Relaxed structures from a DFT study of the reaction SiCl4(g) → SiCl3* + Cl* (dissociative adsorption; SiCl3 goes to the Si atom and Cl to the C atom) at an atom of a step's edge and a top atom bonded to it (bare C and bare Si) on otherwise H-covered 4H-SiC(0001) with bilayer steps

They can include metastable forms and reference structures, such as a clean host or a free molecule. Learned potentials proposed many of the starting structures, and made any amorphous part.

A slab (C80Cl4H62Si81), relaxed in r2SCAN+rVV10 with the first 96 atoms held:
227
Lattice="12.2996 0 0 0 21.3035 0 0 0 25" pbc="T T F"
H 0 1.775 6
H 3.075 1.775 6
H 6.15 1.775 6
H 9.225 1.775 6
H 1.537 4.438 6
H 4.612 4.438 6
H 7.687 4.438 6
H 10.762 4.438 6
H 0 7.101 6
H 3.075 7.101 6
H 6.15 7.101 6
H 9.225 7.101 6
H 1.537 9.764 6
H 4.612 9.764 6
H 7.687 9.764 6
H 10.762 9.764 6
H 0 12.427 6
H 3.075 12.427 6
H 6.15 12.427 6
H 9.225 12.427 6
H 1.537 15.09 6
H 4.612 15.09 6
H 7.687 15.09 6
H 10.762 15.09 6
H 0 17.753 6
H 3.075 17.753 6
H 6.15 17.753 6
H 9.225 17.753 6
H 1.537 20.416 6
H 4.612 20.416 6
H 7.687 20.416 6
H 10.762 20.416 6
C 0 1.775 7.08
C 3.075 1.775 7.08
C 6.15 1.775 7.08
C 9.225 1.775 7.08
C 1.537 4.438 7.08
C 4.612 4.438 7.08
C 7.687 4.438 7.08
C 10.762 4.438 7.08
C 0 7.101 7.08
C 3.075 7.101 7.08
C 6.15 7.101 7.08
C 9.225 7.101 7.08
C 1.537 9.764 7.08
C 4.612 9.764 7.08
C 7.687 9.764 7.08
C 10.762 9.764 7.08
C 0 12.427 7.08
C 3.075 12.427 7.08
C 6.15 12.427 7.08
C 9.225 12.427 7.08
C 1.537 15.09 7.08
C 4.612 15.09 7.08
C 7.687 15.09 7.08
C 10.762 15.09 7.08
C 0 17.753 7.08
C 3.075 17.753 7.08
C 6.15 17.753 7.08
C 9.225 17.753 7.08
C 1.537 20.416 7.08
C 4.612 20.416 7.08
C 7.687 20.416 7.08
C 10.762 20.416 7.08
Si 0 0 7.707
Si 3.075 0 7.707
Si 6.15 0 7.707
Si 9.225 0 7.707
Si 1.537 2.663 7.707
Si 4.612 2.663 7.707
Si 7.687 2.663 7.707
Si 10.762 2.663 7.707
Si 0 5.326 7.707
Si 3.075 5.326 7.707
Si 6.15 5.326 7.707
Si 9.225 5.326 7.707
Si 1.537 7.989 7.707
Si 4.612 7.989 7.707
Si 7.687 7.989 7.707
Si 10.762 7.989 7.707
Si 0 10.652 7.707
Si 3.075 10.652 7.707
Si 6.15 10.652 7.707
Si 9.225 10.652 7.707
Si 1.537 13.315 7.707
Si 4.612 13.315 7.707
Si 7.687 13.315 7.707
Si 10.762 13.315 7.707
Si 0 15.978 7.707
Si 3.075 15.978 7.707
Si 6.15 15.978 7.707
Si 9.225 15.978 7.707
Si 1.537 18.641 7.707
Si 4.612 18.641 7.707
Si 7.687 18.641 7.707
Si 10.762 18.641 7.707
C 0 0.006 9.546
C 3.075 0.007 9.546
C 6.15 0.007 9.547
C 9.225 0.007 9.546
C 1.537 2.649 9.578
C 4.613 2.65 9.579
C 7.687 2.651 9.579
C 10.762 2.65 9.579
C 0 5.298 9.601
C 3.074 5.297 9.601
C 6.15 5.297 9.608
C 9.225 5.298 9.602
C 1.537 7.969 9.602
C 4.609 7.973 9.59
C 7.687 7.968 9.605
C 10.762 7.969 9.603
C 0 10.645 9.608
C 3.073 10.648 9.607
C 6.154 10.647 9.607
C 9.23 10.646 9.609
C 1.538 13.322 9.593
C 4.613 13.319 9.598
C 7.688 13.322 9.592
C 10.763 13.321 9.595
C 0 15.995 9.6
C 3.075 15.994 9.6
C 6.15 15.995 9.6
C 9.225 15.996 9.6
C 1.538 18.677 9.65
C 4.613 18.677 9.65
C 7.687 18.677 9.65
C 10.762 18.677 9.649
Si 0 1.756 10.172
Si 3.074 1.757 10.172
Si 6.15 1.757 10.172
Si 9.225 1.757 10.172
Si 1.538 4.401 10.231
Si 4.607 4.401 10.231
Si 7.69 4.401 10.232
Si 10.764 4.401 10.23
Si 0.003 7.068 10.234
Si 3.077 7.071 10.235
Si 6.137 7.071 10.215
Si 9.227 7.067 10.233
Si 1.542 9.747 10.245
Si 10.768 9.746 10.243
Si 7.691 9.752 10.218
Si 0.003 12.429 10.205
Si 3.075 12.426 10.219
Si 6.15 12.429 10.214
Si 9.224 12.434 10.205
Si 1.538 15.098 10.213
Si 4.613 15.098 10.214
Si 7.687 15.1 10.212
Si 10.763 15.101 10.213
Si 0 17.771 10.244
Si 3.075 17.77 10.244
Si 6.15 17.771 10.244
Si 9.225 17.772 10.244
Si 4.608 9.765 10.287
Si 1.538 20.496 10.256
Si 4.613 20.496 10.257
Si 7.687 20.497 10.257
Si 10.762 20.496 10.256
H -0.001 12.463 11.697
H 3.061 12.477 11.706
H 6.173 12.477 11.701
H 9.221 12.461 11.698
H 1.537 15.094 11.704
H 4.614 15.096 11.705
H 7.688 15.091 11.703
H 10.762 15.094 11.704
H 0 17.737 11.736
H 3.075 17.737 11.736
H 6.15 17.737 11.736
H 9.225 17.737 11.736
C -0.001 1.587 12.048
C 3.075 1.588 12.048
C 6.15 1.589 12.049
C 9.225 1.587 12.048
C 1.535 4.292 12.118
C 4.612 4.296 12.118
C 7.689 4.294 12.12
C 10.762 4.295 12.118
C 0 6.994 12.121
C 3.065 6.991 12.122
C 9.227 6.994 12.124
C 1.542 9.638 12.116
C 7.691 9.639 12.121
C 10.763 9.637 12.12
C 4.602 9.655 12.113
C 6.158 6.991 12.155
Si 1.537 0.519 12.346
Si 4.612 0.52 12.346
Si 7.687 0.52 12.346
Si 10.762 0.518 12.346
Si 6.085 8.815 12.466
H 1.55 10.654 12.535
H 7.648 10.663 12.514
H 10.765 10.652 12.541
Si 0 3.362 12.719
Si 3.072 3.364 12.719
Si 6.149 3.365 12.72
Si 9.228 3.361 12.72
Si 1.538 6.087 12.733
Si 4.59 6.087 12.735
Si 7.702 6.08 12.742
Si 10.769 6.087 12.735
Si 0.012 8.773 12.749
Si 3.113 8.803 12.73
Si 9.233 8.768 12.749
H 1.538 21.202 13.698
H 4.613 21.204 13.699
H 7.687 21.203 13.698
H 10.761 21.201 13.697
H 12.297 3.349 14.21
H 3.075 3.352 14.209
H 6.149 3.355 14.211
H 9.226 3.35 14.211
H 1.53 6.088 14.226
H 4.602 6.078 14.227
H 7.708 6.076 14.234
H 10.762 6.096 14.227
H 0 8.774 14.24
H 3.076 8.773 14.225
H 9.227 8.783 14.24
Cl 5.937 11.926 14.639
Cl 6.16 8.641 15.172
Si 6.167 10.516 16.046
Cl 7.939 10.721 16.982
Cl 4.651 10.556 17.367

A slab (C80Cl4H62Si81), relaxed in r2SCAN+rVV10 with the first 96 atoms held:
227
Lattice="12.2996 0 0 0 21.3035 0 0 0 25" pbc="T T F"
H 0 1.775 6
H 3.075 1.775 6
H 6.15 1.775 6
H 9.225 1.775 6
H 1.537 4.438 6
H 4.612 4.438 6
H 7.687 4.438 6
H 10.762 4.438 6
H 0 7.101 6
H 3.075 7.101 6
H 6.15 7.101 6
H 9.225 7.101 6
H 1.537 9.764 6
H 4.612 9.764 6
H 7.687 9.764 6
H 10.762 9.764 6
H 0 12.427 6
H 3.075 12.427 6
H 6.15 12.427 6
H 9.225 12.427 6
H 1.537 15.09 6
H 4.612 15.09 6
H 7.687 15.09 6
H 10.762 15.09 6
H 0 17.753 6
H 3.075 17.753 6
H 6.15 17.753 6
H 9.225 17.753 6
H 1.537 20.416 6
H 4.612 20.416 6
H 7.687 20.416 6
H 10.762 20.416 6
C 0 1.775 7.08
C 3.075 1.775 7.08
C 6.15 1.775 7.08
C 9.225 1.775 7.08
C 1.537 4.438 7.08
C 4.612 4.438 7.08
C 7.687 4.438 7.08
C 10.762 4.438 7.08
C 0 7.101 7.08
C 3.075 7.101 7.08
C 6.15 7.101 7.08
C 9.225 7.101 7.08
C 1.537 9.764 7.08
C 4.612 9.764 7.08
C 7.687 9.764 7.08
C 10.762 9.764 7.08
C 0 12.427 7.08
C 3.075 12.427 7.08
C 6.15 12.427 7.08
C 9.225 12.427 7.08
C 1.537 15.09 7.08
C 4.612 15.09 7.08
C 7.687 15.09 7.08
C 10.762 15.09 7.08
C 0 17.753 7.08
C 3.075 17.753 7.08
C 6.15 17.753 7.08
C 9.225 17.753 7.08
C 1.537 20.416 7.08
C 4.612 20.416 7.08
C 7.687 20.416 7.08
C 10.762 20.416 7.08
Si 0 0 7.707
Si 3.075 0 7.707
Si 6.15 0 7.707
Si 9.225 0 7.707
Si 1.537 2.663 7.707
Si 4.612 2.663 7.707
Si 7.687 2.663 7.707
Si 10.762 2.663 7.707
Si 0 5.326 7.707
Si 3.075 5.326 7.707
Si 6.15 5.326 7.707
Si 9.225 5.326 7.707
Si 1.537 7.989 7.707
Si 4.612 7.989 7.707
Si 7.687 7.989 7.707
Si 10.762 7.989 7.707
Si 0 10.652 7.707
Si 3.075 10.652 7.707
Si 6.15 10.652 7.707
Si 9.225 10.652 7.707
Si 1.537 13.315 7.707
Si 4.612 13.315 7.707
Si 7.687 13.315 7.707
Si 10.762 13.315 7.707
Si 0 15.978 7.707
Si 3.075 15.978 7.707
Si 6.15 15.978 7.707
Si 9.225 15.978 7.707
Si 1.537 18.641 7.707
Si 4.612 18.641 7.707
Si 7.687 18.641 7.707
Si 10.762 18.641 7.707
C 0 0.004 9.545
C 3.075 0.004 9.546
C 6.15 0.003 9.546
C 9.225 0.004 9.545
C 1.538 2.646 9.577
C 4.613 2.648 9.579
C 7.687 2.645 9.575
C 10.762 2.646 9.578
C 0 5.294 9.601
C 3.076 5.292 9.598
C 6.149 5.3 9.607
C 9.225 5.293 9.598
C 1.539 7.967 9.602
C 4.613 7.975 9.623
C 7.687 7.967 9.606
C 10.763 7.967 9.601
C 0.001 10.644 9.607
C 9.222 10.643 9.611
C 3.075 10.653 9.624
C 6.15 10.651 9.625
C 1.526 13.329 9.576
C 4.612 13.323 9.599
C 7.697 13.328 9.578
C 10.762 13.32 9.595
C 3.074 15.995 9.6
C 6.151 15.995 9.6
C 9.226 15.997 9.599
C 12.298 15.997 9.599
C 1.537 18.676 9.649
C 4.612 18.675 9.649
C 7.687 18.676 9.649
C 10.762 18.676 9.649
Si 0 1.752 10.172
Si 3.075 1.753 10.172
Si 6.15 1.752 10.171
Si 9.225 1.752 10.171
Si 1.537 4.395 10.228
Si 4.613 4.397 10.232
Si 7.688 4.394 10.224
Si 10.763 4.396 10.229
Si 0 7.063 10.233
Si 3.072 7.057 10.23
Si 6.154 7.069 10.25
Si 9.227 7.061 10.231
Si 1.537 9.744 10.245
Si 10.763 9.744 10.241
Si 0.001 12.431 10.202
Si 6.167 12.45 10.208
Si 9.223 12.431 10.205
Si 3.056 12.453 10.205
Si 1.534 15.101 10.209
Si 4.613 15.102 10.217
Si 7.69 15.101 10.211
Si 10.762 15.101 10.214
Si -0.001 17.772 10.245
Si 3.075 17.77 10.245
Si 6.15 17.771 10.245
Si 9.225 17.772 10.244
Si 7.686 9.741 10.251
Si 4.612 9.762 10.259
Si 1.538 20.494 10.256
Si 4.612 20.493 10.256
Si 7.687 20.493 10.256
Si 10.762 20.493 10.255
H 0.012 12.465 11.694
H 6.256 12.538 11.681
H 9.213 12.466 11.696
H 2.96 12.553 11.675
H 1.533 15.082 11.699
H 4.613 15.098 11.707
H 7.69 15.084 11.7
H 10.762 15.093 11.704
H 0 17.737 11.736
H 3.074 17.736 11.736
H 6.151 17.736 11.736
H 9.225 17.737 11.736
C -0.001 1.579 12.047
C 3.075 1.581 12.047
C 6.15 1.58 12.047
C 9.226 1.579 12.046
C 1.535 4.279 12.115
C 4.614 4.284 12.121
C 7.69 4.275 12.102
C 10.763 4.286 12.116
C 0 6.985 12.12
C 3.07 6.957 12.109
C 9.228 6.98 12.113
C 1.537 9.623 12.115
C 7.69 9.626 12.13
C 10.765 9.632 12.113
C 6.159 6.978 12.158
C 4.605 9.575 12.176
Si 1.537 0.512 12.346
Si 4.613 0.512 12.346
Si 7.688 0.511 12.346
Si 10.763 0.51 12.345
H 10.758 10.643 12.545
H 1.561 10.629 12.557
H 7.7 10.638 12.558
Si 3.074 3.353 12.72
Si 6.154 3.353 12.717
Si 9.226 3.352 12.715
Si 12.298 3.352 12.719
Si 1.53 6.064 12.732
Si 4.607 6.067 12.745
Si 7.707 6.052 12.732
Si 10.764 6.076 12.733
Si 9.239 8.755 12.744
Si 12.297 8.763 12.75
Si 3.032 8.708 12.759
Si 6.18 8.745 12.807
Cl 4.566 11.143 13.128
H 1.538 21.194 13.697
H 4.613 21.194 13.697
H 7.688 21.195 13.697
H 10.762 21.191 13.695
H -0.001 3.343 14.209
H 3.072 3.344 14.21
H 6.163 3.349 14.207
H 9.217 3.346 14.205
H 7.734 6.004 14.212
H 1.538 6.08 14.222
H 4.59 6.091 14.237
H 10.759 6.089 14.224
H 3.007 8.69 14.235
H 9.264 8.743 14.229
H 12.297 8.769 14.239
Si 6.328 9.157 15.198
Cl 7.41 10.9 15.397
Cl 7.342 7.725 16.262
Cl 4.602 9.428 16.262

A slab (C80Cl4H62Si81), relaxed in r2SCAN+rVV10 with the first 96 atoms held:
227
Lattice="12.2996 0 0 0 21.3035 0 0 0 25" pbc="T T F"
H 0 1.775 6
H 3.075 1.775 6
H 6.15 1.775 6
H 9.225 1.775 6
H 1.537 4.438 6
H 4.612 4.438 6
H 7.687 4.438 6
H 10.762 4.438 6
H 0 7.101 6
H 3.075 7.101 6
H 6.15 7.101 6
H 9.225 7.101 6
H 1.537 9.764 6
H 4.612 9.764 6
H 7.687 9.764 6
H 10.762 9.764 6
H 0 12.427 6
H 3.075 12.427 6
H 6.15 12.427 6
H 9.225 12.427 6
H 1.537 15.09 6
H 4.612 15.09 6
H 7.687 15.09 6
H 10.762 15.09 6
H 0 17.753 6
H 3.075 17.753 6
H 6.15 17.753 6
H 9.225 17.753 6
H 1.537 20.416 6
H 4.612 20.416 6
H 7.687 20.416 6
H 10.762 20.416 6
C 0 1.775 7.08
C 3.075 1.775 7.08
C 6.15 1.775 7.08
C 9.225 1.775 7.08
C 1.537 4.438 7.08
C 4.612 4.438 7.08
C 7.687 4.438 7.08
C 10.762 4.438 7.08
C 0 7.101 7.08
C 3.075 7.101 7.08
C 6.15 7.101 7.08
C 9.225 7.101 7.08
C 1.537 9.764 7.08
C 4.612 9.764 7.08
C 7.687 9.764 7.08
C 10.762 9.764 7.08
C 0 12.427 7.08
C 3.075 12.427 7.08
C 6.15 12.427 7.08
C 9.225 12.427 7.08
C 1.537 15.09 7.08
C 4.612 15.09 7.08
C 7.687 15.09 7.08
C 10.762 15.09 7.08
C 0 17.753 7.08
C 3.075 17.753 7.08
C 6.15 17.753 7.08
C 9.225 17.753 7.08
C 1.537 20.416 7.08
C 4.612 20.416 7.08
C 7.687 20.416 7.08
C 10.762 20.416 7.08
Si 0 0 7.707
Si 3.075 0 7.707
Si 6.15 0 7.707
Si 9.225 0 7.707
Si 1.537 2.663 7.707
Si 4.612 2.663 7.707
Si 7.687 2.663 7.707
Si 10.762 2.663 7.707
Si 0 5.326 7.707
Si 3.075 5.326 7.707
Si 6.15 5.326 7.707
Si 9.225 5.326 7.707
Si 1.537 7.989 7.707
Si 4.612 7.989 7.707
Si 7.687 7.989 7.707
Si 10.762 7.989 7.707
Si 0 10.652 7.707
Si 3.075 10.652 7.707
Si 6.15 10.652 7.707
Si 9.225 10.652 7.707
Si 1.537 13.315 7.707
Si 4.612 13.315 7.707
Si 7.687 13.315 7.707
Si 10.762 13.315 7.707
Si 0 15.978 7.707
Si 3.075 15.978 7.707
Si 6.15 15.978 7.707
Si 9.225 15.978 7.707
Si 1.537 18.641 7.707
Si 4.612 18.641 7.707
Si 7.687 18.641 7.707
Si 10.762 18.641 7.707
C 0 0.007 9.546
C 3.075 0.007 9.546
C 6.15 0.007 9.547
C 9.225 0.007 9.546
C 1.537 2.649 9.578
C 4.613 2.65 9.579
C 7.687 2.652 9.58
C 10.762 2.65 9.579
C 0 5.298 9.602
C 3.074 5.296 9.6
C 6.15 5.298 9.609
C 9.225 5.298 9.603
C 1.537 7.969 9.602
C 4.609 7.974 9.59
C 7.687 7.966 9.603
C 10.762 7.969 9.604
C 0 10.645 9.608
C 3.073 10.648 9.607
C 6.154 10.646 9.607
C 9.23 10.646 9.609
C 1.538 13.322 9.593
C 4.613 13.319 9.599
C 7.688 13.322 9.593
C 10.762 13.321 9.596
C 0 15.996 9.6
C 3.075 15.995 9.6
C 6.15 15.995 9.6
C 9.225 15.996 9.6
C 1.538 18.677 9.65
C 4.613 18.677 9.65
C 10.762 18.677 9.65
C 7.687 18.678 9.65
Si 0 1.756 10.172
Si 3.075 1.757 10.172
Si 6.15 1.757 10.173
Si 9.225 1.757 10.172
Si 1.538 4.401 10.23
Si 4.608 4.401 10.231
Si 7.69 4.401 10.234
Si 10.764 4.401 10.23
Si 0.004 7.068 10.234
Si 3.078 7.069 10.233
Si 6.138 7.072 10.217
Si 9.227 7.066 10.233
Si 1.543 9.747 10.245
Si 7.69 9.749 10.214
Si 10.768 9.745 10.244
Si 0.003 12.429 10.205
Si 3.075 12.426 10.22
Si 6.151 12.428 10.218
Si 9.223 12.433 10.205
Si 1.538 15.098 10.213
Si 4.613 15.098 10.215
Si 7.687 15.099 10.213
Si 10.763 15.101 10.213
Si 0 17.771 10.245
Si 3.075 17.77 10.244
Si 6.15 17.771 10.245
Si 9.225 17.772 10.244
Si 4.608 9.766 10.287
Si 1.538 20.496 10.257
Si 4.613 20.496 10.257
Si 7.687 20.497 10.257
Si 10.762 20.496 10.257
H -0.001 12.464 11.697
H 3.059 12.476 11.707
H 6.172 12.475 11.706
H 9.221 12.459 11.699
H 1.537 15.093 11.704
H 4.614 15.1 11.705
H 7.688 15.091 11.704
H 10.762 15.094 11.704
H 0 17.736 11.737
H 3.075 17.736 11.736
H 6.15 17.736 11.736
H 9.225 17.737 11.736
C -0.001 1.587 12.048
C 3.075 1.589 12.048
C 6.15 1.59 12.049
C 9.225 1.588 12.048
C 1.535 4.292 12.118
C 4.613 4.296 12.118
C 7.689 4.296 12.123
C 10.763 4.295 12.119
C 0.001 6.995 12.122
C 3.066 6.99 12.118
C 9.227 6.994 12.124
C 1.544 9.638 12.117
C 7.692 9.635 12.112
C 10.763 9.638 12.122
C 4.603 9.66 12.113
C 6.157 6.993 12.159
Si 1.538 0.52 12.346
Si 4.612 0.521 12.347
Si 7.687 0.52 12.347
Si 10.763 0.518 12.346
Si 6.086 8.818 12.467
H 1.554 10.655 12.534
H 7.652 10.66 12.498
H 10.764 10.654 12.542
Si 0.001 3.363 12.719
Si 3.073 3.364 12.719
Si 6.149 3.365 12.721
Si 9.228 3.362 12.721
Si 1.539 6.088 12.732
Si 4.59 6.087 12.735
Si 7.703 6.082 12.745
Si 10.769 6.087 12.735
Si 0.013 8.774 12.75
Si 3.115 8.799 12.726
Si 9.231 8.768 12.747
H 1.538 21.204 13.698
H 4.613 21.205 13.699
H 7.687 21.205 13.699
H 10.762 21.201 13.698
H 9.227 3.35 14.212
H 12.298 3.349 14.21
H 3.076 3.351 14.21
H 6.149 3.354 14.212
H 1.534 6.09 14.225
H 4.597 6.076 14.228
H 7.708 6.085 14.238
H 10.762 6.096 14.227
H 0.002 8.776 14.241
H 3.075 8.75 14.219
H 9.218 8.783 14.239
Cl 7.418 11.884 14.958
Cl 6.123 8.827 15.154
Cl 4.14 11.528 15.217
Si 5.923 10.8 15.763
Cl 6.093 10.758 17.769

A slab (C80Cl4H62Si81), relaxed in r2SCAN+rVV10 with the first 96 atoms held:
227
Lattice="12.2996 0 0 0 21.3035 0 0 0 25" pbc="T T F"
H 0 1.775 6
H 3.075 1.775 6
H 6.15 1.775 6
H 9.225 1.775 6
H 1.537 4.438 6
H 4.612 4.438 6
H 7.687 4.438 6
H 10.762 4.438 6
H 0 7.101 6
H 3.075 7.101 6
H 6.15 7.101 6
H 9.225 7.101 6
H 1.537 9.764 6
H 4.612 9.764 6
H 7.687 9.764 6
H 10.762 9.764 6
H 0 12.427 6
H 3.075 12.427 6
H 6.15 12.427 6
H 9.225 12.427 6
H 1.537 15.09 6
H 4.612 15.09 6
H 7.687 15.09 6
H 10.762 15.09 6
H 0 17.753 6
H 3.075 17.753 6
H 6.15 17.753 6
H 9.225 17.753 6
H 1.537 20.416 6
H 4.612 20.416 6
H 7.687 20.416 6
H 10.762 20.416 6
C 0 1.775 7.08
C 3.075 1.775 7.08
C 6.15 1.775 7.08
C 9.225 1.775 7.08
C 1.537 4.438 7.08
C 4.612 4.438 7.08
C 7.687 4.438 7.08
C 10.762 4.438 7.08
C 0 7.101 7.08
C 3.075 7.101 7.08
C 6.15 7.101 7.08
C 9.225 7.101 7.08
C 1.537 9.764 7.08
C 4.612 9.764 7.08
C 7.687 9.764 7.08
C 10.762 9.764 7.08
C 0 12.427 7.08
C 3.075 12.427 7.08
C 6.15 12.427 7.08
C 9.225 12.427 7.08
C 1.537 15.09 7.08
C 4.612 15.09 7.08
C 7.687 15.09 7.08
C 10.762 15.09 7.08
C 0 17.753 7.08
C 3.075 17.753 7.08
C 6.15 17.753 7.08
C 9.225 17.753 7.08
C 1.537 20.416 7.08
C 4.612 20.416 7.08
C 7.687 20.416 7.08
C 10.762 20.416 7.08
Si 0 0 7.707
Si 3.075 0 7.707
Si 6.15 0 7.707
Si 9.225 0 7.707
Si 1.537 2.663 7.707
Si 4.612 2.663 7.707
Si 7.687 2.663 7.707
Si 10.762 2.663 7.707
Si 0 5.326 7.707
Si 3.075 5.326 7.707
Si 6.15 5.326 7.707
Si 9.225 5.326 7.707
Si 1.537 7.989 7.707
Si 4.612 7.989 7.707
Si 7.687 7.989 7.707
Si 10.762 7.989 7.707
Si 0 10.652 7.707
Si 3.075 10.652 7.707
Si 6.15 10.652 7.707
Si 9.225 10.652 7.707
Si 1.537 13.315 7.707
Si 4.612 13.315 7.707
Si 7.687 13.315 7.707
Si 10.762 13.315 7.707
Si 0 15.978 7.707
Si 3.075 15.978 7.707
Si 6.15 15.978 7.707
Si 9.225 15.978 7.707
Si 1.537 18.641 7.707
Si 4.612 18.641 7.707
Si 7.687 18.641 7.707
Si 10.762 18.641 7.707
C 0 0.006 9.546
C 3.075 0.007 9.546
C 6.15 0.008 9.547
C 9.225 0.007 9.546
C 1.537 2.649 9.578
C 4.613 2.65 9.579
C 7.687 2.652 9.58
C 10.762 2.65 9.579
C 0 5.298 9.602
C 3.074 5.296 9.6
C 6.15 5.298 9.609
C 9.225 5.298 9.603
C 1.537 7.969 9.601
C 4.609 7.974 9.591
C 7.687 7.966 9.603
C 10.762 7.969 9.604
C 0 10.645 9.608
C 3.072 10.648 9.607
C 6.153 10.646 9.607
C 9.23 10.646 9.609
C 1.537 13.322 9.593
C 4.613 13.319 9.599
C 7.688 13.322 9.593
C 10.762 13.321 9.596
C 0 15.996 9.6
C 3.075 15.995 9.6
C 6.15 15.995 9.6
C 9.225 15.996 9.6
C 1.538 18.677 9.65
C 4.613 18.677 9.65
C 7.687 18.677 9.65
C 10.762 18.677 9.65
Si 0 1.756 10.172
Si 3.075 1.757 10.172
Si 6.15 1.757 10.172
Si 9.225 1.757 10.172
Si 1.538 4.401 10.23
Si 4.607 4.401 10.231
Si 7.69 4.401 10.234
Si 10.764 4.401 10.23
Si 0.004 7.068 10.234
Si 3.077 7.069 10.233
Si 6.138 7.072 10.216
Si 9.228 7.066 10.233
Si 1.543 9.747 10.245
Si 7.691 9.749 10.213
Si 10.768 9.746 10.243
Si 0.003 12.429 10.205
Si 3.075 12.427 10.22
Si 6.151 12.428 10.218
Si 9.224 12.433 10.205
Si 1.538 15.099 10.213
Si 4.613 15.097 10.215
Si 7.687 15.099 10.212
Si 10.763 15.101 10.213
Si 0 17.771 10.244
Si 3.075 17.77 10.244
Si 6.15 17.771 10.244
Si 9.225 17.772 10.244
Si 4.607 9.766 10.287
Si 1.538 20.496 10.257
Si 4.613 20.497 10.257
Si 7.687 20.497 10.257
Si 10.762 20.496 10.256
H -0.001 12.464 11.698
H 3.059 12.476 11.707
H 6.172 12.475 11.705
H 9.22 12.459 11.699
H 1.536 15.094 11.704
H 4.613 15.098 11.706
H 7.689 15.091 11.704
H 10.762 15.094 11.704
H 0 17.737 11.736
H 3.075 17.737 11.736
H 6.15 17.736 11.736
H 9.225 17.737 11.736
C -0.001 1.587 12.048
C 3.075 1.589 12.048
C 6.15 1.59 12.049
C 9.225 1.588 12.048
C 1.535 4.292 12.118
C 4.613 4.297 12.119
C 7.689 4.295 12.122
C 10.763 4.295 12.119
C 0 6.994 12.121
C 3.066 6.99 12.117
C 9.227 6.993 12.124
C 1.543 9.637 12.117
C 7.692 9.634 12.111
C 10.763 9.637 12.121
C 4.601 9.659 12.116
C 6.158 6.994 12.159
Si 1.538 0.52 12.346
Si 4.612 0.521 12.346
Si 7.687 0.52 12.347
Si 10.762 0.518 12.346
Si 6.085 8.82 12.467
H 1.553 10.654 12.534
H 7.653 10.658 12.498
H 10.764 10.652 12.542
Si 0.001 3.362 12.719
Si 3.073 3.365 12.719
Si 6.149 3.365 12.721
Si 9.228 3.362 12.721
Si 1.54 6.088 12.732
Si 4.59 6.088 12.736
Si 7.703 6.082 12.744
Si 10.769 6.087 12.735
Si 0.012 8.774 12.749
Si 3.113 8.798 12.728
Si 9.231 8.767 12.748
H 1.539 21.204 13.698
H 4.613 21.205 13.699
H 7.687 21.205 13.699
H 10.761 21.202 13.698
H 9.228 3.35 14.211
H 12.298 3.349 14.21
H 3.075 3.352 14.209
H 6.149 3.354 14.211
H 1.535 6.09 14.224
H 4.598 6.083 14.228
H 7.708 6.084 14.238
H 10.762 6.096 14.227
H 3.071 8.741 14.22
H 0.001 8.775 14.241
H 9.22 8.783 14.239
Cl 7.219 11.98 14.816
Cl 6.134 8.85 15.183
Cl 4.004 11.431 15.374
Si 5.872 10.822 15.767
Cl 6.225 10.836 17.751
